Relaxed structures: Pnma MgB4(100) on R3m MoS2(0001)

2 cells of MgB4(100) on 7 of MoS2(0001), with [011] along [41-50]; the film is strained by −1.5% and −4.0% in the plane and +1.3% along its normal. The learned potential PET-MAD placed the film on the substrate, for up to three pairs of terminations. DFT then relaxed up to 6 Å on each side of the interface, with the rest of the substrate held and the rest of the film rigid, and the same atoms of each slab alone.

The interface (128 B, 32 Mg, 28 Mo and 56 S atoms), relaxed in r2SCAN+rVV10:
244
Lattice="-1.5888 8.2555 0 -6.3551 -5.5037 0 0 0 60.48" pbc="T T F"
S -6.357 -1.825 7.678
S -3.18 -1.825 7.678
S -4.768 0.927 7.678
S -1.591 0.926 7.678
S -6.357 3.678 7.678
S -3.18 3.678 7.678
S -1.591 6.43 7.678
Mo -4.769 -2.743 9.232
Mo -6.358 0.008 9.232
Mo -3.18 0.008 9.232
Mo -0.003 0.009 9.232
Mo -4.769 2.76 9.232
Mo -1.591 2.76 9.232
Mo -3.18 5.512 9.232
S -6.357 -1.824 10.786
S -3.18 -1.824 10.786
S -4.768 0.928 10.786
S -1.591 0.928 10.786
S -6.357 3.679 10.786
S -3.179 3.679 10.786
S -1.591 6.431 10.786
S -4.766 -2.752 13.821
S -6.355 0 13.821
S -3.178 0 13.821
S 0 0 13.821
S -4.766 2.752 13.821
S -1.589 2.752 13.821
S -3.178 5.504 13.821
Mo -6.355 -3.669 15.376
Mo -4.766 -0.917 15.376
Mo -1.589 -0.917 15.376
Mo -6.355 1.835 15.376
Mo -3.178 1.835 15.376
Mo -4.766 4.586 15.376
Mo -1.589 4.586 15.376
S -4.766 -2.752 16.931
S -6.355 0 16.931
S -3.178 0 16.931
S 0 0 16.931
S -4.766 2.752 16.931
S -1.589 2.752 16.931
S -3.178 5.504 16.931
S -6.355 -3.669 20.024
S -4.766 -0.917 20.024
S -1.589 -0.917 20.024
S -6.355 1.835 20.024
S -3.178 1.835 20.024
S -4.766 4.586 20.024
S -1.589 4.586 20.024
Mo -6.355 -1.835 21.578
Mo -3.178 -1.835 21.578
Mo -4.766 0.917 21.578
Mo -1.589 0.917 21.578
Mo -6.355 3.669 21.578
Mo -3.178 3.669 21.578
Mo -1.589 6.421 21.578
S -6.355 -3.669 23.133
S -4.766 -0.917 23.133
S -1.589 -0.917 23.133
S -6.355 1.835 23.133
S -3.178 1.835 23.133
S -4.766 4.586 23.133
S -1.589 4.586 23.133
S -6.405 -1.892 26.215
S -3.226 -1.884 26.223
S -4.81 0.864 26.207
S -1.639 0.865 26.231
S -6.403 3.611 26.207
S -3.219 3.623 26.213
S -1.637 6.363 26.212
Mo -4.814 -2.816 27.761
Mo -6.397 -0.051 27.764
Mo -3.241 -0.052 27.776
Mo -4.813 2.7 27.76
Mo -1.64 2.706 27.778
Mo -3.224 5.451 27.772
Mo -1.624 8.19 27.766
S -6.389 -1.888 29.318
S -3.243 -1.885 29.346
S -4.82 0.875 29.319
S -1.625 0.853 29.323
S -6.4 3.607 29.332
S -3.237 3.624 29.314
S -1.625 6.358 29.324
Mg -4.612 -2.095 31.827
Mg -1.456 0.674 31.922
B -5.484 0.144 32.239
B -7.03 0.57 32.179
B -3.62 1.785 32.24
B -3.793 3.374 32.16
B -6.928 -1.046 32.285
B -2.195 3.07 32.299
B -4.854 4.56 32.723
B -1.685 7.298 32.737
B -3.942 0.297 32.87
B -0.741 2.986 32.966
B -1.505 -1.302 33.54
B -6.248 4.176 33.547
B -4.309 5.898 33.538
B -7.463 3.118 33.555
Mg -5.484 2.045 33.702
Mg -2.319 4.848 33.856
B -6.243 -3.483 34.004
B -3.101 -0.688 33.97
Mg -5.713 -0.902 34.529
Mg -2.526 1.875 34.544
B -4.86 4.57 34.553
B -1.703 7.309 34.564
B -4.885 -3.074 35.009
B -3.676 -1.996 34.996
B -1.728 -0.304 34.998
B -0.488 0.738 35.016
B -7.099 0.705 35.457
B -3.916 3.467 35.458
B -6.305 -3.411 35.822
B -3.144 -0.643 35.808
B -5.688 1.059 36.253
B -4.468 2.118 36.254
B -2.51 3.812 36.263
B -1.289 4.867 36.264
Mg -6.487 3.209 36.714
Mg -3.318 5.973 36.724
B -4.081 0.437 36.755
B -0.898 3.185 36.757
Mg -4.679 -2.091 37.235
Mg -1.502 0.661 37.235
B -7.101 0.713 37.27
B -3.923 3.465 37.27
B -6.709 -0.974 37.757
B -5.487 0.089 37.759
B -3.531 1.778 37.757
B -2.31 2.841 37.759
B -4.875 4.564 38.211
B -1.698 7.316 38.211
B -4.081 0.437 38.575
B -0.903 3.189 38.575
B -5.915 -5.103 39.029
B -4.693 -4.04 39.028
B -2.737 -2.351 39.029
B -1.515 -1.288 39.028
B -6.306 -3.414 39.517
B -3.129 -0.662 39.517
Mg -5.473 2.037 39.552
Mg -2.296 4.789 39.552
Mg -5.701 -0.899 40.005
Mg -2.524 1.853 40.005
B -4.867 4.554 40.04
B -1.689 7.306 40.04
B -4.892 -3.075 40.528
B -3.668 -2.014 40.528
B -1.714 -0.323 40.528
B -0.491 0.738 40.528
B -7.091 0.704 40.982
B -3.914 3.456 40.982
B -6.298 -3.424 41.344
B -3.12 -0.673 41.344
B -5.686 1.053 41.798
B -4.462 2.114 41.799
B -2.508 3.805 41.798
B -1.284 4.866 41.799
B -4.072 0.426 42.286
Mg -6.495 3.229 42.322
B -0.894 3.178 42.286
Mg -3.318 5.981 42.322
Mg -4.679 -2.091 42.775
B -7.101 0.713 42.81
Mg -1.502 0.661 42.775
B -3.923 3.465 42.81
B -6.709 -0.974 43.297
B -5.487 0.089 43.299
B -3.531 1.778 43.297
B -2.31 2.841 43.299
B -4.875 4.564 43.751
B -1.698 7.316 43.751
B -4.081 0.437 44.115
B -0.903 3.189 44.115
B -5.915 -5.103 44.569
B -4.693 -4.04 44.568
B -2.737 -2.351 44.569
B -1.515 -1.288 44.568
B -6.306 -3.414 45.056
B -3.129 -0.662 45.056
Mg -5.473 2.037 45.092
Mg -2.296 4.789 45.092
Mg -5.701 -0.899 45.544
Mg -2.524 1.853 45.544
B -4.867 4.554 45.58
B -1.689 7.306 45.58
B -4.892 -3.075 46.067
B -3.668 -2.014 46.068
B -1.714 -0.323 46.067
B -0.491 0.738 46.068
B -7.091 0.704 46.522
B -3.914 3.456 46.522
B -6.298 -3.424 46.884
B -3.12 -0.673 46.884
B -5.686 1.053 47.338
B -4.462 2.114 47.339
B -2.508 3.805 47.338
B -1.284 4.866 47.339
B -4.072 0.426 47.826
B -0.894 3.178 47.826
Mg -6.495 3.229 47.862
Mg -3.318 5.981 47.862
Mg -4.679 -2.091 48.315
B -7.101 0.713 48.349
Mg -1.502 0.661 48.315
B -3.923 3.465 48.349
B -6.708 -0.971 48.85
B -5.49 0.083 48.851
B -3.53 1.781 48.85
B -2.312 2.834 48.851
B -4.851 4.535 49.321
B -1.673 7.287 49.321
B -4.061 0.413 49.607
B -0.883 3.165 49.607
B -7.491 3.138 50.114
B -6.267 4.198 50.115
B -4.314 5.89 50.114
B -3.09 6.95 50.115
B -6.304 -3.418 50.492
B -3.126 -0.666 50.492
Mg -5.422 1.985 50.565
Mg -2.244 4.737 50.565
B -4.914 4.609 51.186
B -1.736 7.361 51.186
B -4.937 -3.014 51.541
B -3.72 -1.96 51.538
Mg -5.732 -0.872 51.506
B -1.76 -0.262 51.541
B -0.543 0.792 51.538
Mg -2.554 1.88 51.506
B -6.356 -3.357 52.338
B -3.178 -0.605 52.338
B -7.253 0.886 52.286
B -4.075 3.638 52.286
B -5.735 1.088 52.849
B -4.494 2.162 52.85
B -2.557 3.839 52.849
B -1.316 4.914 52.85
B -4.213 0.582 52.882
Mg -6.513 3.244 52.898
B -1.035 3.334 52.882
Mg -3.336 5.995 52.898

The strained slab of Pnma MgB4(100) alone (128 B and 32 Mg atoms), relaxed in r2SCAN+rVV10:
160
Lattice="-1.5888 8.2555 0 -6.3551 -5.5037 0 0 0 34.56" pbc="T T F"
Mg -4.7 -2.155 6.848
Mg -1.523 0.597 6.848
B -7.017 0.52 6.897
B -3.839 3.272 6.897
B -6.88 -1.081 6.967
B -5.451 0.158 6.968
B -3.703 1.671 6.967
B -2.273 2.91 6.968
B -4.877 4.47 7.46
B -1.7 7.222 7.46
B -3.956 0.197 7.633
B -0.778 2.949 7.633
B -7.49 3.048 8.291
B -6.276 4.101 8.29
B -4.313 5.8 8.291
B -3.099 6.853 8.29
Mg -5.505 1.991 8.481
Mg -2.327 4.743 8.48
B -6.284 -3.536 8.697
B -3.107 -0.784 8.697
Mg -5.753 -0.932 9.334
Mg -2.575 1.82 9.334
B -4.896 4.491 9.299
B -1.719 7.243 9.299
B -4.928 -3.131 9.728
B -3.702 -2.07 9.729
B -1.75 -0.379 9.728
B -0.525 0.682 9.729
B -7.13 0.651 10.206
B -3.952 3.403 10.206
B -6.347 -3.465 10.537
B -3.17 -0.714 10.537
B -5.718 0.999 11.001
B -4.499 2.054 11.001
B -2.54 3.751 11.001
B -1.321 4.806 11.001
B -4.109 0.372 11.488
B -0.931 3.124 11.488
Mg -6.518 3.15 11.473
Mg -3.34 5.902 11.473
Mg -4.707 -2.156 11.976
B -7.128 0.648 12.01
Mg -1.529 0.596 11.976
B -3.95 3.4 12.01
B -6.736 -1.039 12.498
B -5.514 0.024 12.499
B -3.558 1.713 12.498
B -2.337 2.776 12.499
B -4.902 4.499 12.952
B -1.725 7.251 12.952
B -4.108 0.372 13.316
B -0.93 3.124 13.316
B -7.531 3.088 13.77
B -6.309 4.151 13.769
B -4.353 5.84 13.77
B -3.131 6.903 13.769
B -6.333 -3.479 14.257
B -3.156 -0.727 14.257
Mg -5.501 1.972 14.293
Mg -2.323 4.724 14.293
Mg -5.729 -0.964 14.745
Mg -2.551 1.788 14.745
B -4.894 4.489 14.781
B -1.717 7.24 14.781
B -4.919 -3.14 15.268
B -3.696 -2.079 15.269
B -1.742 -0.388 15.268
B -0.518 0.672 15.269
B -7.119 0.639 15.723
B -3.941 3.391 15.723
B -6.325 -3.489 16.085
B -3.147 -0.738 16.085
B -5.713 0.988 16.539
B -4.489 2.049 16.54
B -2.535 3.74 16.539
B -1.312 4.801 16.54
B -4.099 0.361 17.027
B -0.921 3.113 17.027
Mg -6.523 3.164 17.063
Mg -3.345 5.916 17.063
Mg -4.707 -2.156 17.516
Mg -1.529 0.596 17.516
B -7.128 0.648 17.55
B -3.95 3.4 17.55
B -6.736 -1.039 18.038
B -5.514 0.024 18.039
B -3.558 1.713 18.038
B -2.337 2.776 18.039
B -4.902 4.499 18.492
B -1.725 7.251 18.492
B -4.108 0.372 18.855
B -0.93 3.124 18.855
B -7.531 3.088 19.31
B -6.309 4.151 19.309
B -4.353 5.84 19.31
B -3.131 6.903 19.309
B -6.333 -3.479 19.797
B -3.156 -0.727 19.797
Mg -5.501 1.972 19.833
Mg -2.323 4.724 19.833
Mg -5.729 -0.964 20.285
Mg -2.551 1.788 20.285
B -4.894 4.489 20.32
B -1.717 7.24 20.32
B -4.919 -3.14 20.808
B -3.696 -2.079 20.809
B -1.742 -0.388 20.808
B -0.518 0.672 20.809
B -7.119 0.639 21.263
B -3.941 3.391 21.263
B -6.325 -3.489 21.624
B -3.147 -0.738 21.624
B -5.713 0.988 22.079
B -4.489 2.049 22.079
B -2.535 3.74 22.079
B -1.312 4.801 22.079
B -4.099 0.361 22.567
B -0.921 3.113 22.567
Mg -6.523 3.164 22.602
Mg -3.345 5.916 22.602
Mg -4.707 -2.156 23.055
B -7.128 0.648 23.09
Mg -1.529 0.596 23.055
B -3.95 3.4 23.09
B -6.735 -1.036 23.591
B -5.517 0.017 23.592
B -3.558 1.716 23.591
B -2.34 2.769 23.592
B -4.878 4.47 24.062
B -1.701 7.222 24.062
B -4.088 0.348 24.347
B -0.911 3.1 24.347
B -7.518 3.073 24.854
B -6.294 4.133 24.856
B -4.341 5.825 24.854
B -3.117 6.885 24.856
B -6.331 -3.483 25.232
B -3.153 -0.731 25.232
Mg -5.449 1.92 25.306
Mg -2.272 4.672 25.306
B -4.941 4.544 25.927
B -1.763 7.296 25.927
Mg -5.759 -0.937 26.247
Mg -2.582 1.815 26.247
B -4.965 -3.079 26.282
B -3.748 -2.025 26.279
B -1.787 -0.327 26.282
B -0.57 0.727 26.279
B -7.28 0.821 27.027
B -4.103 3.573 27.027
B -6.383 -3.422 27.078
B -3.205 -0.67 27.078
B -4.24 0.517 27.622
B -5.762 1.023 27.59
B -4.521 2.097 27.59
Mg -6.541 3.179 27.638
B -1.062 3.269 27.622
B -2.584 3.774 27.59
B -1.344 4.849 27.59
Mg -3.363 5.93 27.638
